Relaxed point defects in Y2Ti3O8Cl2 (Pbcn)

Each is one defect in a periodic cell, named by the atoms that it adds and removes. Nearby atoms may have rearranged, and its site needn't be the most stable one. Unless it was free, the lattice is the bulk crystal's, which may come from another functional.

Ti in place of one O atom (Cl16O63Ti25Y16, charge +3, atomic moments summing to 0.9 μB), loosely relaxed in r2SCAN:
120
Lattice="0 0 -9.8684 0 -11.2032 0 -14.9211 0 0" pbc="T T T"
Cl -8.623 -6.712 -9.86
Y -12.374 -9.763 -9.818
Y -9.91 -4.053 -9.752
Cl -13.617 -1.138 -9.681
O -6.26 -9.029 -9.518
O -1.091 -6.083 -9.538
O -1.192 -3.419 -9.515
O -6.353 -0.482 -9.546
Ti -12.429 -6.399 -9.425
Ti -9.859 -0.896 -9.208
O -3.959 -10.809 -9
O -3.502 -5.182 -8.984
O -3.351 -7.885 -8.7
Ti -0.059 -4.495 -8.665
O -4.15 -2.29 -8.678
Ti -7.436 -10.09 -8.629
O -11.584 -7.914 -8.569
O -10.739 -2.332 -8.563
O -11.026 -10.846 -8.231
O -11.329 -5.326 -8.224
Ti -2.456 -6.497 -8.045
Ti -5.044 -0.886 -8.041
O -8.71 -9.045 -7.717
O -13.66 -3.57 -7.707
O -8.646 -0.462 -7.668
O -13.676 -6.357 -7.649
Y -2.549 -9.691 -7.537
Y -9.68 -7.066 -7.471
Cl -6.241 -6.706 -7.49
Y -4.956 -4.067 -7.529
Cl -1.255 -1.085 -7.498
Cl -13.752 -10.012 -7.342
Cl -8.665 -4.455 -7.328
Y -12.32 -1.608 -7.222
O -6.351 -10.659 -7.089
O -1.278 -7.757 -7.063
O -1.089 -5.1 -7.086
O -6.26 -2.113 -7.056
Ti -12.663 -7.887 -6.959
Ti -9.912 -10.27 -6.76
Ti -12.533 -4.76 -6.744
O -3.523 -5.951 -6.524
O -3.958 -0.345 -6.526
O -4.153 -8.859 -6.215
O -11.016 -8.834 -6.231
Ti -0.123 -6.678 -6.163
O -3.32 -3.269 -6.207
Ti -7.434 -1.037 -6.175
O -11.501 -3.478 -6.075
O -10.996 -0.343 -5.756
Ti -5.045 -10.259 -5.566
Ti -2.445 -4.67 -5.549
O -8.661 -2.079 -5.257
O -8.644 -10.608 -5.223
O -13.678 -7.853 -5.247
O -13.766 -5.152 -5.22
Y -4.942 -7.083 -5.055
Y -2.525 -1.47 -5.061
Cl -1.251 -10.082 -5.029
Cl -6.246 -4.476 -5.034
Cl -8.891 -6.662 -4.939
Y -9.788 -3.969 -4.753
Cl -13.654 -1.141 -4.826
Y -12.383 -9.835 -4.607
O -6.252 -9.013 -4.595
O -1.145 -6.091 -4.572
O -1.206 -3.444 -4.59
O -6.354 -0.462 -4.625
Ti -9.835 -0.865 -4.258
Ti -12.6 -6.573 -4.187
O -3.955 -10.801 -4.06
O -3.527 -5.201 -4.048
O -4.161 -2.288 -3.754
Ti -7.445 -10.071 -3.708
O -3.316 -7.896 -3.741
Ti -0.033 -4.51 -3.709
O -11.591 -7.961 -3.635
O -10.74 -2.287 -3.635
O -11.405 -5.242 -3.501
O -10.974 -10.84 -3.262
Ti -2.426 -6.501 -3.086
Ti -5.053 -0.883 -3.109
O -8.68 -9.027 -2.801
O -13.673 -3.463 -2.814
O -8.585 -0.481 -2.753
O -13.79 -6.132 -2.731
Y -2.531 -9.694 -2.591
Cl -6.221 -6.681 -2.6
Y -4.96 -4.064 -2.596
Cl -1.271 -1.108 -2.572
Y -9.933 -7.132 -2.405
Cl -8.693 -4.506 -2.354
Cl -13.721 -10.154 -2.309
Y -12.37 -1.511 -2.302
O -6.342 -10.668 -2.152
O -1.218 -7.744 -2.104
O -1.113 -5.078 -2.134
O -6.251 -2.129 -2.126
Ti -12.472 -4.643 -1.939
Ti -9.812 -10.267 -1.78
O -3.523 -5.954 -1.577
O -3.957 -0.353 -1.594
O -4.166 -8.864 -1.287
O -3.308 -3.264 -1.281
O -10.759 -8.867 -1.166
Ti -0.02 -6.713 -1.21
O -11.557 -3.298 -1.212
Ti -7.44 -1.078 -1.229
O -11.318 -5.951 -0.952
O -10.975 -0.343 -0.836
Ti -2.434 -4.674 -0.655
Ti -5.056 -10.269 -0.65
O -8.602 -10.664 -0.272
O -13.638 -7.728 -0.347
O -13.705 -5.086 -0.283
O -8.689 -2.119 -0.336
Cl -1.263 -10.083 -0.102
Y -4.981 -7.085 -0.14
Cl -6.198 -4.469 -0.103
Y -2.531 -1.459 -0.127

Ti in place of one O atom (Cl16O63Ti25Y16, charge +5, atomic moments summing to 0.9 μB), loosely relaxed in r2SCAN:
120
Lattice="0 0 -9.8684 0 -11.2032 0 -14.9211 0 0" pbc="T T T"
Cl -13.656 -1.129 -9.74
O -6.33 -0.501 -9.589
O -6.237 -9.051 -9.542
O -1.08 -6.106 -9.521
O -1.197 -3.434 -9.511
Ti -12.596 -6.52 -9.409
Ti -9.859 -0.911 -9.268
O -3.935 -10.824 -9.033
O -3.511 -5.182 -8.975
Ti -7.388 -10.163 -8.695
O -3.357 -7.882 -8.696
Ti -0.042 -4.493 -8.673
O -10.741 -2.363 -8.675
O -4.11 -2.295 -8.687
O -11.187 -7.282 -8.415
O -11.029 -10.857 -8.288
Ti -5.018 -0.896 -8.061
Ti -2.475 -6.5 -8.044
O -8.634 -9.143 -7.737
O -13.569 -6.169 -7.663
O -13.659 -3.504 -7.74
O -8.657 -0.522 -7.704
Y -2.55 -9.71 -7.553
Cl -13.637 -9.707 -7.457
Cl -6.321 -6.725 -7.491
Y -4.945 -4.046 -7.535
Cl -1.2 -1.038 -7.52
Y -9.231 -7.137 -7.367
Cl -8.949 -4.453 -7.431
Y -12.322 -1.559 -7.319
O -6.339 -10.706 -7.122
O -6.251 -2.139 -7.095
O -1.263 -7.743 -7.034
O -1.048 -5.123 -7.049
Ti -12.334 -7.662 -6.91
Ti -9.873 -10.352 -6.805
O -3.933 -0.343 -6.558
O -3.531 -5.945 -6.526
Ti -12.768 -4.604 -6.483
O -10.929 -8.843 -6.262
O -4.166 -8.86 -6.245
O -3.287 -3.257 -6.232
Ti -7.429 -1.085 -6.191
Ti -0.212 -6.67 -6.076
O -11.605 -3.324 -6.097
O -11.584 -6.077 -5.957
O -11.004 -0.331 -5.796
Ti -5.052 -10.268 -5.607
Ti -2.46 -4.652 -5.543
O -13.647 -7.709 -5.355
O -8.632 -10.647 -5.263
O -8.687 -2.126 -5.3
Cl -1.225 -10.041 -5.054
Y -4.971 -7.096 -5.071
O -13.865 -5.025 -5.091
Cl -6.23 -4.477 -5.095
Y -2.495 -1.448 -5.083
Cl -13.681 -1.099 -4.918
Cl -8.777 -6.659 -4.815
Y -9.903 -4.019 -4.81
Y -12.365 -9.855 -4.67
O -6.351 -0.482 -4.655
O -6.265 -9.026 -4.631
O -1.165 -6.147 -4.572
O -1.246 -3.455 -4.538
Ti -9.826 -0.889 -4.286
O -3.941 -10.806 -4.103
Ti -12.551 -6.535 -4.15
O -3.529 -5.202 -4.042
O -4.138 -2.293 -3.785
Ti -7.455 -10.075 -3.735
O -3.348 -7.906 -3.745
O -10.767 -2.294 -3.688
O -11.634 -7.946 -3.607
Ti -0.07 -4.432 -3.569
O -11.401 -5.235 -3.367
O -10.971 -10.828 -3.312
Ti -5.031 -0.887 -3.16
Ti -2.502 -6.514 -3.072
O -8.703 -9.026 -2.822
O -8.589 -0.479 -2.796
O -13.785 -6.119 -2.713
O -13.712 -3.421 -2.731
Y -2.526 -9.724 -2.622
Cl -6.193 -6.671 -2.615
Y -4.986 -4.049 -2.618
Cl -1.248 -1.102 -2.591
Cl -8.615 -4.458 -2.472
Cl -13.734 -10.136 -2.382
Y -12.392 -1.497 -2.378
Y -9.947 -7.118 -2.329
O -6.335 -10.665 -2.19
O -6.233 -2.126 -2.169
O -1.223 -7.753 -2.122
O -1.121 -5.116 -2.087
Ti -9.819 -10.256 -1.81
Ti -12.458 -4.626 -1.826
O -3.534 -5.966 -1.559
O -3.932 -0.348 -1.636
O -4.144 -8.864 -1.302
O -3.313 -3.267 -1.293
O -11.519 -3.235 -1.264
Ti -7.404 -1.047 -1.299
Ti -0.084 -6.701 -1.249
O -10.772 -8.868 -1.124
O -10.99 -0.35 -0.893
O -11.296 -5.814 -0.773
Ti -5.023 -10.28 -0.684
Ti -2.469 -4.659 -0.621
O -13.591 -7.775 -0.374
O -8.659 -2.09 -0.408
O -8.6 -10.672 -0.318
O -13.718 -5.064 -0.264
Y -5.009 -7.11 -0.164
Cl -1.247 -10.054 -0.124
Cl -8.509 -6.706 -0.059
Cl -6.214 -4.434 -0.09
Y -9.746 -3.975 -0.124
Y -2.511 -1.441 -0.146
Y -12.408 -9.88 -0.034

Ti in place of one O atom (Cl16O63Ti25Y16, charge -1, atomic moments summing to 0.8 μB), loosely relaxed in r2SCAN:
120
Lattice="0 0 -9.8684 0 -11.2032 0 -14.9211 0 0" pbc="T T T"
Cl -1.167 -9.816 -9.824
Y -12.295 -9.688 -9.77
Cl -8.68 -6.709 -9.792
Y -9.99 -4.085 -9.799
Cl -13.666 -1.065 -9.732
O -6.33 -0.524 -9.552
O -6.239 -9.067 -9.516
O -1.086 -6.245 -9.477
O -1.246 -3.516 -9.521
Ti -12.375 -6.488 -9.396
Ti -9.861 -0.906 -9.237
O -3.933 -10.845 -8.996
O -3.583 -5.225 -8.967
O -3.387 -7.925 -8.654
O -4.154 -2.32 -8.656
Ti -7.455 -10.114 -8.633
O -11.51 -7.904 -8.635
Ti -0.018 -7.764 -8.556
Ti -14.84 -4.659 -8.604
O -10.767 -2.317 -8.606
O -10.995 -10.848 -8.262
O -11.428 -5.23 -8.316
Ti -2.477 -6.499 -7.99
Ti -5.053 -0.913 -8.03
O -13.646 -3.527 -7.752
O -8.681 -9.069 -7.745
O -8.596 -0.525 -7.713
Y -2.638 -9.702 -7.468
Cl -6.259 -6.712 -7.483
Y -4.928 -4.111 -7.481
Cl -1.249 -1.081 -7.522
Cl -13.737 -9.836 -7.406
Y -9.969 -7.113 -7.309
Cl -8.74 -4.479 -7.335
Y -12.375 -1.564 -7.291
O -6.342 -10.691 -7.086
O -1.192 -5.116 -7.051
O -6.248 -2.145 -7.057
O -1.306 -7.861 -6.983
Ti -9.869 -10.303 -6.761
Ti -12.469 -4.702 -6.764
O -3.605 -5.938 -6.464
O -3.957 -0.359 -6.511
O -4.216 -8.872 -6.179
O -3.323 -3.264 -6.185
Ti -7.463 -1.097 -6.166
O -10.773 -8.898 -6.128
Ti -14.919 -6.654 -6.093
O -11.58 -3.282 -6.118
O -11.376 -6 -5.864
O -10.979 -0.39 -5.824
Ti -2.413 -4.702 -5.56
Ti -5.083 -10.295 -5.542
O -13.794 -5.109 -5.319
O -8.683 -2.145 -5.278
O -8.594 -10.691 -5.245
O -13.656 -7.765 -5.236
Y -2.516 -1.524 -5.051
Cl -1.273 -10.135 -5.023
Y -4.985 -7.07 -5.029
Cl -6.242 -4.449 -5.001
Cl -8.68 -6.716 -4.869
Cl -13.668 -1.021 -4.904
Y -12.388 -9.636 -4.786
Y -9.956 -4.097 -4.817
O -6.269 -9.056 -4.571
O -1.189 -6.057 -4.57
O -1.213 -3.406 -4.596
O -6.336 -0.526 -4.619
Ti -12.478 -6.503 -4.315
Ti -9.879 -0.905 -4.307
O -3.965 -10.812 -4.038
O -3.569 -5.203 -4.02
O -3.37 -7.9 -3.751
Ti -7.456 -10.132 -3.695
O -11.547 -7.9 -3.654
Ti -0.015 -4.489 -3.708
O -10.784 -2.302 -3.666
O -4.119 -2.306 -3.709
O -10.964 -10.814 -3.352
O -11.375 -5.186 -3.425
Ti -2.464 -6.487 -3.085
Ti -5.034 -0.911 -3.081
O -13.737 -6.076 -2.864
O -13.693 -3.408 -2.868
O -8.656 -9.057 -2.816
O -8.59 -0.521 -2.774
Y -2.535 -9.64 -2.615
Cl -6.238 -6.716 -2.539
Y -4.916 -4.112 -2.547
Cl -1.23 -1.026 -2.48
Y -9.906 -7.092 -2.405
Cl -8.687 -4.459 -2.39
Y -12.408 -1.51 -2.35
Cl -13.644 -10.079 -2.346
O -1.244 -7.766 -2.207
O -1.127 -5.062 -2.172
O -6.328 -10.694 -2.147
O -6.241 -2.148 -2.121
Ti -12.517 -4.677 -1.874
Ti -9.847 -10.292 -1.846
O -3.525 -6.007 -1.559
O -3.938 -0.395 -1.569
O -4.143 -8.899 -1.271
Ti -0.036 -6.63 -1.35
O -10.723 -8.864 -1.222
O -11.622 -3.251 -1.198
O -3.315 -3.331 -1.248
Ti -7.451 -1.095 -1.234
O -11.281 -5.908 -0.987
O -10.972 -0.352 -0.878
Ti -5.039 -10.302 -0.628
Ti -2.366 -4.716 -0.555
O -13.768 -5.103 -0.421
O -8.687 -2.142 -0.355
O -8.587 -10.689 -0.307
O -13.64 -7.803 -0.25
Y -4.936 -7.09 -0.101
Cl -6.229 -4.465 -0.071
Y -2.517 -1.619 -0.106

Ti in place of one Cl atom (Cl15O64Ti25Y16, charge +1, atomic moments summing to 1.5 μB), relaxed in r2SCAN:
120
Lattice="0 0 -9.8684 0 -11.2032 0 -14.9211 0 0" pbc="T T T"
Y -12.342 -9.69 -9.774
Cl -8.708 -6.73 -9.748
Y -9.951 -4.146 -9.747
O -1.088 -6.105 -9.587
Cl -13.647 -0.978 -9.607
O -6.349 -0.546 -9.563
O -6.252 -9.069 -9.509
O -1.192 -3.424 -9.544
Ti -12.515 -6.513 -9.256
Ti -9.826 -0.947 -9.213
O -4.002 -10.871 -9.05
O -3.466 -5.24 -8.982
O -3.347 -7.886 -8.723
Ti -14.901 -4.487 -8.673
O -4.13 -2.331 -8.696
Ti -7.451 -10.12 -8.609
O -10.71 -2.37 -8.587
O -11.679 -7.952 -8.535
O -11.384 -5.252 -8.294
O -11.051 -10.888 -8.197
Ti -5.081 -0.963 -8.06
Ti -2.285 -6.569 -8.019
O -13.657 -3.452 -7.768
Y -2.763 -9.691 -7.661
O -8.695 -9.091 -7.745
O -13.761 -6.107 -7.741
O -8.609 -0.548 -7.683
Y -4.901 -4.144 -7.551
Cl -1.272 -0.919 -7.555
Cl -6.178 -6.695 -7.514
O -1.078 -7.945 -7.26
Y -9.983 -7.131 -7.284
Cl -8.727 -4.532 -7.284
Y -12.267 -1.59 -7.282
O -6.361 -10.719 -7.088
O -1.105 -5.057 -7.131
O -6.253 -2.184 -7.072
Ti -9.863 -10.344 -6.752
Ti -12.501 -4.72 -6.791
O -3.992 -0.384 -6.555
Ti -14.608 -9.233 -6.537
O -3.436 -6.041 -6.509
O -4.241 -8.885 -6.24
Ti -14.9 -6.588 -6.174
O -3.295 -3.309 -6.248
Ti -7.453 -1.139 -6.155
O -10.719 -8.907 -6.104
O -11.603 -3.317 -6.094
O -11.429 -6.028 -5.841
O -10.933 -0.415 -5.733
Ti -5.092 -10.309 -5.568
Ti -2.388 -4.714 -5.585
Cl -13.857 -0.352 -5.459
O -13.592 -7.976 -5.382
O -8.58 -10.723 -5.223
O -13.772 -5.05 -5.243
O -8.661 -2.194 -5.246
Cl -1.51 -9.952 -5.114
Y -4.943 -7.099 -5.059
Cl -6.17 -4.513 -5.057
Y -2.576 -1.537 -5.106
Cl -8.723 -6.726 -4.835
Y -9.988 -4.157 -4.8
Y -12.095 -9.654 -4.581
O -6.26 -9.072 -4.571
O -1.123 -6.127 -4.627
O -1.199 -3.441 -4.622
O -6.334 -0.545 -4.629
Ti -12.592 -6.559 -4.378
Ti -9.826 -0.985 -4.255
O -3.964 -10.832 -4.078
O -3.494 -5.208 -4.068
O -4.144 -2.326 -3.767
Ti -7.465 -10.135 -3.71
O -3.329 -7.897 -3.744
Ti -14.909 -4.472 -3.694
O -10.8 -2.353 -3.639
O -11.579 -7.86 -3.54
O -11.418 -5.234 -3.378
O -10.915 -10.916 -3.232
Ti -2.397 -6.497 -3.111
Ti -5.042 -0.926 -3.112
O -8.677 -9.083 -2.801
O -13.801 -6.105 -2.807
O -13.671 -3.404 -2.839
Cl -1.254 -1.047 -2.685
O -8.561 -0.559 -2.747
Y -2.584 -9.669 -2.563
Cl -6.2 -6.7 -2.579
Y -4.915 -4.119 -2.602
Cl -13.636 -10.204 -2.357
Cl -8.714 -4.506 -2.365
Y -9.948 -7.094 -2.337
O -6.339 -10.719 -2.161
O -1.119 -5.078 -2.17
Y -12.314 -1.544 -2.22
O -1.217 -7.753 -2.142
O -6.221 -2.179 -2.131
Ti -12.476 -4.732 -1.887
Ti -9.794 -10.305 -1.767
O -3.508 -5.968 -1.599
O -3.946 -0.367 -1.618
O -4.195 -8.89 -1.291
Ti -14.909 -6.698 -1.257
O -3.297 -3.292 -1.293
O -11.603 -3.321 -1.154
Ti -7.435 -1.147 -1.236
O -10.726 -8.908 -1.147
O -11.388 -5.995 -0.891
O -10.952 -0.387 -0.804
Ti -5.107 -10.296 -0.666
Ti -2.409 -4.706 -0.616
O -13.679 -7.769 -0.382
O -8.58 -10.716 -0.276
O -13.765 -5.102 -0.336
O -8.673 -2.174 -0.336
Y -2.539 -1.513 -0.178
Cl -1.281 -10.084 -0.147
Y -4.935 -7.076 -0.124
Cl -6.188 -4.497 -0.107

Ti in place of one Cl atom (Cl15O64Ti25Y16, charge +3, atomic moments summing to 1.7 μB), loosely relaxed in r2SCAN:
120
Lattice="0 0 -9.8684 0 -11.2032 0 -14.9211 0 0" pbc="T T T"
Y -12.266 -9.668 -9.838
Cl -8.687 -6.737 -9.748
Y -9.919 -4.147 -9.742
Cl -0.972 -9.77 -9.593
O -1.1 -6.125 -9.589
O -6.339 -0.539 -9.567
O -6.225 -9.076 -9.51
O -1.199 -3.447 -9.506
Cl -13.645 -0.87 -9.485
Ti -12.496 -6.526 -9.239
Ti -9.82 -0.929 -9.224
O -3.951 -10.914 -9.088
O -3.458 -5.22 -8.984
O -3.358 -7.86 -8.7
O -4.15 -2.346 -8.686
Ti -7.454 -10.11 -8.614
Ti -14.888 -4.513 -8.645
O -10.671 -2.375 -8.597
O -11.66 -7.965 -8.54
O -11.37 -5.265 -8.275
O -11.043 -10.88 -8.209
Ti -2.395 -6.479 -8.073
Ti -5.104 -0.972 -8.061
O -8.697 -9.085 -7.739
O -13.753 -6.129 -7.723
O -13.663 -3.476 -7.744
O -8.612 -0.535 -7.694
Y -2.939 -9.684 -7.614
Cl -6.191 -6.687 -7.514
Y -4.937 -4.129 -7.523
Cl -1.303 -0.909 -7.541
Y -9.958 -7.129 -7.274
Cl -8.704 -4.526 -7.281
Y -12.2 -1.642 -7.281
Ti -0.048 -9.821 -7.204
O -6.368 -10.719 -7.096
O -1.006 -7.928 -7.149
O -1.096 -5.171 -7.108
O -6.258 -2.18 -7.071
Ti -9.873 -10.329 -6.753
Ti -12.483 -4.757 -6.781
O -4.013 -0.366 -6.558
O -3.46 -6.026 -6.521
O -3.268 -3.31 -6.253
O -4.32 -8.861 -6.205
Ti -14.876 -6.713 -6.154
Ti -7.478 -1.133 -6.161
O -10.751 -8.902 -6.11
O -11.599 -3.348 -6.072
O -11.387 -6.02 -5.803
O -10.96 -0.404 -5.74
Ti -2.376 -4.718 -5.578
Cl -13.873 -0.309 -5.608
Ti -5.141 -10.315 -5.54
O -13.651 -7.857 -5.37
O -13.772 -5.147 -5.252
O -8.683 -2.182 -5.254
O -8.594 -10.722 -5.231
Cl -1.471 -9.929 -5.159
Y -2.594 -1.534 -5.082
Y -4.994 -7.09 -5.047
Cl -6.183 -4.495 -5.037
Cl -8.696 -6.728 -4.83
Y -9.946 -4.135 -4.801
Y -12.17 -9.632 -4.636
O -6.28 -9.067 -4.553
O -1.107 -6.151 -4.647
O -1.177 -3.448 -4.616
O -6.346 -0.544 -4.63
Ti -12.483 -6.481 -4.284
Ti -9.851 -0.959 -4.263
O -3.967 -10.835 -4.087
O -3.477 -5.211 -4.068
O -4.142 -2.331 -3.763
Ti -7.48 -10.139 -3.705
O -3.348 -7.9 -3.747
Ti -14.891 -4.49 -3.701
O -11.58 -7.862 -3.565
O -10.809 -2.332 -3.629
O -11.406 -5.209 -3.353
O -10.932 -10.867 -3.268
Ti -2.404 -6.512 -3.12
Ti -5.054 -0.936 -3.112
O -8.666 -9.068 -2.802
O -13.778 -6.1 -2.786
O -13.666 -3.409 -2.847
O -8.571 -0.543 -2.754
Y -2.605 -9.663 -2.61
Cl -6.211 -6.71 -2.57
Y -4.927 -4.124 -2.597
Cl -1.238 -0.978 -2.602
Cl -13.651 -10.225 -2.379
Cl -8.704 -4.494 -2.362
Y -9.898 -7.089 -2.325
O -6.332 -10.717 -2.163
O -1.104 -5.089 -2.178
Y -12.308 -1.543 -2.217
O -1.211 -7.774 -2.147
O -6.218 -2.177 -2.132
Ti -9.782 -10.306 -1.801
Ti -12.499 -4.71 -1.813
O -3.49 -5.978 -1.592
O -3.933 -0.368 -1.637
O -4.148 -8.899 -1.264
Ti -14.908 -6.725 -1.255
O -3.28 -3.299 -1.309
O -10.693 -8.883 -1.184
Ti -7.435 -1.141 -1.237
O -11.623 -3.3 -1.116
O -11.379 -5.98 -0.883
O -10.955 -0.363 -0.825
Ti -5.098 -10.305 -0.68
Ti -2.358 -4.702 -0.669
O -13.635 -7.756 -0.41
O -8.671 -2.164 -0.351
O -8.575 -10.71 -0.286
O -13.77 -5.096 -0.312
Y -2.589 -1.55 -0.172
Y -4.978 -7.087 -0.145
Cl -6.173 -4.496 -0.105

Ti in place of one Cl atom (Cl15O64Ti25Y16, charge +2, atomic moments summing to 0.8 μB), relaxed in r2SCAN:
120
Lattice="0 0 -9.8684 0 -11.2032 0 -14.9211 0 0" pbc="T T T"
Y -12.311 -9.702 -9.806
Cl -8.693 -6.748 -9.739
Y -9.93 -4.16 -9.736
O -1.102 -6.112 -9.579
O -1.184 -3.431 -9.551
Cl -13.649 -0.957 -9.586
O -6.349 -0.546 -9.567
O -6.257 -9.071 -9.513
Ti -12.512 -6.533 -9.251
Ti -9.814 -0.955 -9.212
O -4.005 -10.877 -9.065
O -3.473 -5.222 -8.988
O -3.367 -7.87 -8.736
Ti -14.905 -4.493 -8.666
O -4.139 -2.335 -8.705
Ti -7.45 -10.12 -8.602
O -10.688 -2.386 -8.587
O -11.695 -7.981 -8.526
O -11.377 -5.281 -8.283
O -11.054 -10.903 -8.192
Ti -2.36 -6.526 -8.055
Ti -5.087 -0.967 -8.07
O -13.646 -3.471 -7.766
Y -2.798 -9.7 -7.689
O -8.704 -9.1 -7.739
O -13.761 -6.126 -7.727
O -8.609 -0.55 -7.681
Y -4.932 -4.132 -7.55
Cl -1.311 -0.954 -7.552
Cl -6.184 -6.699 -7.514
Y -9.982 -7.148 -7.278
Cl -8.715 -4.542 -7.278
Y -12.237 -1.622 -7.296
O -1.127 -7.9 -7.241
O -6.361 -10.721 -7.091
O -1.116 -5.056 -7.131
O -6.253 -2.185 -7.078
Ti -12.486 -4.733 -6.788
Ti -9.869 -10.36 -6.749
O -3.991 -0.376 -6.57
Ti -14.701 -9.041 -6.475
O -3.441 -6.043 -6.521
O -4.237 -8.884 -6.246
Ti -14.905 -6.541 -6.163
O -3.314 -3.317 -6.247
Ti -7.451 -1.141 -6.152
O -10.728 -8.919 -6.102
O -11.587 -3.335 -6.089
O -11.419 -6.038 -5.82
O -10.932 -0.432 -5.717
Cl -13.826 -0.096 -5.707
Ti -5.088 -10.31 -5.573
Ti -2.398 -4.706 -5.579
O -13.579 -7.933 -5.343
O -8.582 -10.733 -5.221
O -13.758 -5.053 -5.23
O -8.653 -2.205 -5.241
Cl -1.511 -9.923 -5.125
Y -4.952 -7.105 -5.062
Cl -6.185 -4.513 -5.054
Y -2.594 -1.545 -5.116
Cl -8.714 -6.741 -4.834
Y -9.963 -4.161 -4.795
O -6.255 -9.074 -4.578
O -1.123 -6.125 -4.626
O -1.198 -3.447 -4.623
O -6.328 -0.543 -4.633
Y -12.051 -9.652 -4.547
Ti -12.545 -6.53 -4.335
Ti -9.817 -1.002 -4.247
O -3.948 -10.842 -4.094
O -3.498 -5.217 -4.074
O -4.149 -2.333 -3.772
Ti -7.459 -10.139 -3.718
O -3.335 -7.901 -3.74
Ti -14.906 -4.47 -3.686
O -10.791 -2.366 -3.625
O -11.561 -7.843 -3.521
O -11.413 -5.225 -3.364
O -10.903 -10.931 -3.219
Ti -2.409 -6.502 -3.106
Ti -5.037 -0.929 -3.115
O -8.67 -9.089 -2.802
O -13.794 -6.11 -2.798
O -13.669 -3.411 -2.822
Cl -1.256 -1.029 -2.718
O -8.553 -0.563 -2.744
Cl -6.216 -6.709 -2.585
Y -4.926 -4.12 -2.607
Y -2.599 -9.67 -2.546
Cl -13.643 -10.244 -2.393
Cl -8.705 -4.508 -2.359
Y -9.907 -7.098 -2.318
O -6.335 -10.724 -2.169
O -1.117 -5.081 -2.168
Y -12.295 -1.563 -2.192
O -1.218 -7.754 -2.142
O -6.212 -2.183 -2.135
Ti -12.48 -4.738 -1.857
Ti -9.768 -10.315 -1.765
O -3.511 -5.966 -1.599
O -3.942 -0.361 -1.627
O -4.207 -8.885 -1.292
O -3.292 -3.289 -1.306
O -10.708 -8.913 -1.155
Ti -14.913 -6.71 -1.25
Ti -7.428 -1.158 -1.237
O -11.599 -3.337 -1.128
O -11.388 -6.014 -0.883
O -10.945 -0.385 -0.797
Ti -5.119 -10.295 -0.677
Ti -2.398 -4.693 -0.642
O -13.686 -7.787 -0.379
O -8.574 -10.727 -0.272
O -13.768 -5.122 -0.324
O -8.668 -2.182 -0.337
Y -2.542 -1.511 -0.181
Cl -1.278 -10.083 -0.131
Y -4.975 -7.079 -0.144
Cl -6.197 -4.494 -0.112
